Relaxed crystal structures

Rb2Mn(SO4)F3 (P21/c), relaxed in r2SCAN+U+rVV10:
{"group": "P2_1/c", "cell": {"a": 7.249, "b": 11.019, "c": 8.74, "beta": 92.71}, "sites": [["Rb", "4e", 0.1978, 0.1896, 0.3246], ["Rb", "4e", 0.2938, 0.6892, 0.8189], ["Mn", "2a", 0, 0, 0], ["Mn", "2b", 0.5, 0, 0], ["S", "4e", 0.2491, 0.0018, 0.6931], ["O", "4e", 0.1032, 0.0568, 0.7862], ["O", "4e", 0.1726, 0.597, 0.0987], ["O", "4e", 0.336, 0.0971, 0.6058], ["O", "4e", 0.3936, 0.5561, 0.3027], ["F", "4e", 0.0297, 0.6602, 0.4559], ["F", "4e", 0.2403, 0.0051, 0.1022], ["F", "4e", 0.4796, 0.1599, 0.9445]]}

MnSO4 (Cmcm), relaxed in r2SCAN+U+rVV10:
{"group": "Cmcm", "cell": {"a": 5.282, "b": 8, "c": 6.761}, "sites": [["Mn", "4a", 0, 0, 0], ["S", "4c", 0, 0.357, 0.25], ["O", "8f", 0, 0.2574, 0.0688], ["O", "8g", 0.2303, 0.4667, 0.25]]}

Mn2Ge5O12 (P-1), relaxed in r2SCAN+U+rVV10:
{"group": "P-1", "cell": {"a": 7.476, "b": 5.72, "c": 6.035, "alpha": 61.8, "beta": 103.87, "gamma": 78.86}, "sites": [["Ge", "1c", 0, 0.5, 0], ["Ge", "2i", 0.3345, 0.1463, 0.026], ["Ge", "2i", 0.3329, 0.6617, 0.0248], ["Mn", "2i", 0.1123, 0.7481, 0.447], ["O", "2i", 0.9334, 0.1851, 0.208], ["O", "2i", 0.9315, 0.6396, 0.2089], ["O", "2i", 0.2781, 0.3237, 0.2139], ["O", "2i", 0.3012, 0.8106, 0.2295], ["O", "2i", 0.6154, 0.0042, 0.1886], ["O", "2i", 0.6129, 0.499, 0.1889]]}

Mn2Ge3O8 (P63/mmc), relaxed in r2SCAN+U+rVV10:
{"group": "P6_3/mmc", "cell": {"a": 5.662, "c": 10.089}, "sites": [["Ge", "6g", 0.5, 0, 0], ["Mn", "2b", 0, 0, 0.25], ["Mn", "2d", "1/3", "2/3", 0.75], ["O", "12k", 0.8239, 0.6478, 0.1044], ["O", "4f", "1/3", "2/3", 0.0983]]}

Mn2Pt5O12 (P-1), relaxed in r2SCAN+U+rVV10:
{"group": "P-1", "cell": {"a": 8.179, "b": 6.16, "c": 5.694, "alpha": 57.45, "beta": 92.06, "gamma": 79.13}, "sites": [["Pt", "1c", 0, 0.5, 0], ["Pt", "2i", 0.3325, 0.1732, -0.0126], ["Pt", "2i", 0.3327, 0.6742, -0.0145], ["Mn", "2i", 0.0496, 0.7935, 0.3886], ["O", "2i", 0.9042, 0.1802, 0.2438], ["O", "2i", 0.903, 0.6253, 0.2432], ["O", "2i", 0.2424, 0.3443, 0.1929], ["O", "2i", 0.2458, 0.8464, 0.1843], ["O", "2i", 0.5707, 0.0009, 0.2103], ["O", "2i", 0.5689, 0.5056, 0.2089]]}

Mn2Ge3O8 (R-3m), relaxed in HSE06:
{"group": "R-3m", "cell": {"a": 5.708, "c": 14.822}, "sites": [["Ge", "9e", 0.5, 0, 0], ["Mn", "6c", 0, 0, 0.1466], ["O", "18h", 0.8195, 0.1805, 0.0704], ["O", "6c", 0, 0, 0.3995]]}

Mn2Ge3O8 (P63mc), relaxed in r2SCAN+U+rVV10:
{"group": "P6_3mc", "cell": {"a": 5.783, "c": 9.743}, "sites": [["Mn", "2b", "1/3", "2/3", 0.947], ["Mn", "2b", "1/3", "2/3", 0.552], ["Ge", "6c", 0.1627, 0.8373, 0.2659], ["O", "2a", 0, 0, 0.3723], ["O", "2b", "1/3", "2/3", 0.16], ["O", "6c", 0.48, 0.52, 0.3735], ["O", "6c", 0.1575, 0.8425, 0.6689]]}

Mn2Ge3O8 (P4332), relaxed in r2SCAN+U+rVV10:
{"group": "P4_332", "cell": {"a": 8.361}, "sites": [["Mn", "8c", 0.011, 0.011, 0.011], ["Ge", "12d", 0.125, 0.3806, 0.8694], ["O", "8c", 0.3824, 0.3824, 0.3824], ["O", "24e", 0.0859, 0.1433, 0.4008]]}
